Relaxed surfaces of AlSi2C3Li (Cmc21)

Miller indices refer to the conventional cell with roughly a = 9.6 Å, b = 5.6 Å, c = 5.3 Å. A slab's termination, or an adsorbate's site, needn't be the most stable one. Unless it was free, the lattice is the bulk crystal's, which may come from another functional.

A (100) slab (6 Al, 18 C, 6 Li and 12 Si atoms), relaxed in r2SCAN with the first 14 atoms held:
42
Lattice="5.2014 0 0 0 5.6008 0 0 0 26.7764" pbc="T T F"
Al 0.014 0.786 11.822
C 2.044 1.091 11.822
Li 3.774 2.745 11.822
Li 1.173 2.856 11.822
C 4.645 4.51 11.822
Al 2.615 4.814 11.822
Si 2.571 1.822 13.524
C 4.51 1.945 13.48
C 1.91 3.656 13.48
Si 5.171 3.778 13.524
Si 5.171 0.978 14.91
Si 2.571 4.623 14.91
C 1.91 0.855 14.955
C 4.51 4.746 14.955
Li 1.134 0.266 6.561
Li 3.734 5.335 6.561
C 4.669 1.64 7.022
C 2.068 3.961 7.022
Al 2.869 2.222 7.332
Al 0.268 3.379 7.332
C 1.911 0.897 8.657
Si 5.171 0.906 8.678
Si 2.57 4.695 8.678
C 4.512 4.704 8.657
Si 2.572 1.837 10.13
Si 5.173 3.764 10.13
C 4.523 1.911 10.161
C 1.922 3.69 10.161
Li 1.165 0.076 16.629
C 4.653 1.691 16.611
Al 2.633 2.031 16.59
Al 0.032 3.569 16.59
C 2.052 3.91 16.611
Li 3.766 5.525 16.629
C 1.869 0.841 18.332
C 4.469 4.76 18.332
Si 5.147 0.95 18.374
Si 2.547 4.651 18.374
Si 2.632 2.046 19.467
Si 0.031 3.555 19.467
C 4.379 1.999 19.649
C 1.778 3.602 19.649

A (010) slab (8 Al, 24 C, 8 Li and 16 Si atoms), relaxed in r2SCAN:
56
Lattice="5.2014 0 0 0 9.5831 0 0 0 25.1502" pbc="T T F"
Li 4.46 0 6.53
C 4.418 1.598 7.918
Al 2.671 4.792 7.905
C 4.418 7.985 7.918
C 4.581 4.792 8.064
Si 2.7 1.592 8.283
Si 2.7 7.991 8.283
C 1.919 0 8.692
Si 5.114 3.098 8.666
Si 5.114 6.485 8.666
C 1.851 3.125 8.839
C 1.851 6.458 8.839
Al 5.138 0 8.91
Li 1.061 4.792 9.715
Li 3.835 4.792 9.918
Al 2.585 0 10.601
C 4.498 3.144 10.638
C 4.498 6.439 10.638
Si 2.567 3.099 10.759
Si 2.567 6.484 10.759
C 4.614 0 10.865
C 2.02 4.792 11.459
Si 5.145 1.7 11.577
Si 5.145 7.883 11.577
C 1.886 1.664 11.707
C 1.886 7.919 11.707
Al 0 4.792 11.81
Li 1.149 0 12.511
Li 3.75 0 12.64
Al 2.601 4.792 13.34
C 4.487 1.664 13.443
C 4.487 7.919 13.443
Si 2.544 1.7 13.573
Si 2.544 7.883 13.573
C 4.621 4.792 13.691
C 2.014 0 14.285
Si 5.168 3.099 14.391
Si 5.168 6.484 14.391
Al 5.186 0 14.55
C 1.898 3.144 14.512
C 1.898 6.439 14.512
Li 1.235 4.792 15.232
Li 3.662 4.792 15.435
Al 2.538 0 16.241
C 4.452 3.125 16.311
C 4.452 6.458 16.311
C 4.519 0 16.458
Si 2.513 3.098 16.484
Si 2.513 6.485 16.484
Si 0.1 1.592 16.867
Si 0.1 7.991 16.867
C 1.981 4.792 17.086
C 1.817 1.598 17.232
Al 0.071 4.792 17.245
C 1.817 7.985 17.232
Li 1.859 0 18.62

A (310) slab (8 Al, 24 C, 8 Li and 16 Si atoms), relaxed in r2SCAN:
56
Lattice="5.2014 0 0 0 9.6716 0 0 0 25.2144" pbc="T T F"
Li 1.889 0.122 6.55
C 1.954 8.224 7.852
C 1.851 4.711 8.02
Si 0.087 4.767 8.035
C 1.798 1.527 8.168
Al 0.105 8.044 8.26
Si 0.044 1.602 8.406
Al 2.594 6.531 8.475
Si 2.504 3.115 8.72
C 4.428 3.207 8.702
C 4.418 0.055 8.934
C 4.585 6.307 8.869
Si 2.509 9.61 8.93
Li 3.639 4.809 9.817
Li 1.259 4.884 9.91
C 2.03 3.32 10.684
C 1.886 9.53 10.738
Si 5.152 9.612 10.673
Si 5.158 6.498 10.827
Al 0.007 3.085 10.881
C 1.867 6.361 10.9
Al 2.593 1.677 11.58
Si 2.535 7.921 11.583
C 4.475 8.04 11.574
C 4.48 4.892 11.663
C 4.624 1.427 11.755
Si 2.547 4.794 11.814
Li 3.754 9.557 12.623
Li 1.153 9.669 12.591
Si 5.148 4.76 13.4
C 2.023 8.127 13.46
C 1.875 1.515 13.641
Si 5.136 1.633 13.632
C 1.88 4.662 13.552
Al 5.194 7.878 13.635
C 4.468 3.193 14.314
Al 2.608 6.469 14.333
Si 2.557 3.056 14.387
C 4.486 0.024 14.476
C 4.631 6.234 14.53
Si 2.551 9.614 14.542
Li 3.859 4.67 15.305
Li 1.038 4.745 15.398
C 1.985 3.247 16.345
C 1.817 9.499 16.28
Si 5.11 9.616 16.284
C 1.827 6.347 16.513
Si 5.105 6.439 16.494
Al 5.194 3.023 16.739
Si 2.645 7.953 16.808
Al 2.706 1.51 16.955
C 4.399 8.027 17.046
Si 2.688 4.787 17.179
C 4.452 4.844 17.194
C 4.555 1.33 17.363
Li 4.489 9.432 18.665

A (110) slab (6 Al, 18 C, 6 Li and 12 Si atoms), relaxed in r2SCAN with the first 14 atoms held:
42
Lattice="5.2014 0 0 0 5.5499 0 0 0 27.1891" pbc="T T F"
C 2.044 1.861 11.866
C 4.51 3.724 11.965
Al 0.014 1.708 12.128
Si 2.571 3.701 12.093
Al 2.615 0.914 13.486
Si 5.171 4.471 13.521
C 4.645 0.76 13.749
C 1.91 4.447 13.65
C 4.51 3.584 15.127
Si 5.171 1.861 15.24
Si 2.571 3.484 15.21
Li 1.173 5.476 15.177
C 1.91 1.761 15.324
Li 3.774 5.42 15.273
C 1.96 4.685 7.089
C 4.447 0.896 7.28
Al 0.084 4.725 7.37
Si 2.72 0.678 7.475
Al 2.671 3.625 8.515
Si 5.192 1.771 8.655
C 1.916 1.704 8.797
C 4.668 3.589 8.887
C 4.529 0.872 10.333
Li 1.196 2.752 10.316
Si 2.595 0.744 10.383
Li 3.772 2.715 10.414
Si 5.188 4.696 10.395
C 1.92 4.581 10.51
C 2.039 4.57 16.723
C 4.51 0.919 16.817
Si 2.571 0.869 16.924
Al 5.201 4.438 16.944
Al 2.588 3.561 18.345
Si 5.179 1.69 18.38
C 1.895 1.63 18.502
C 4.607 3.479 18.63
Si 0.197 4.738 19.721
Si 2.709 0.518 19.838
C 4.524 0.763 19.893
C 1.934 4.436 20.068
Li 1.066 2.411 20.492
Li 3.587 2.894 20.565
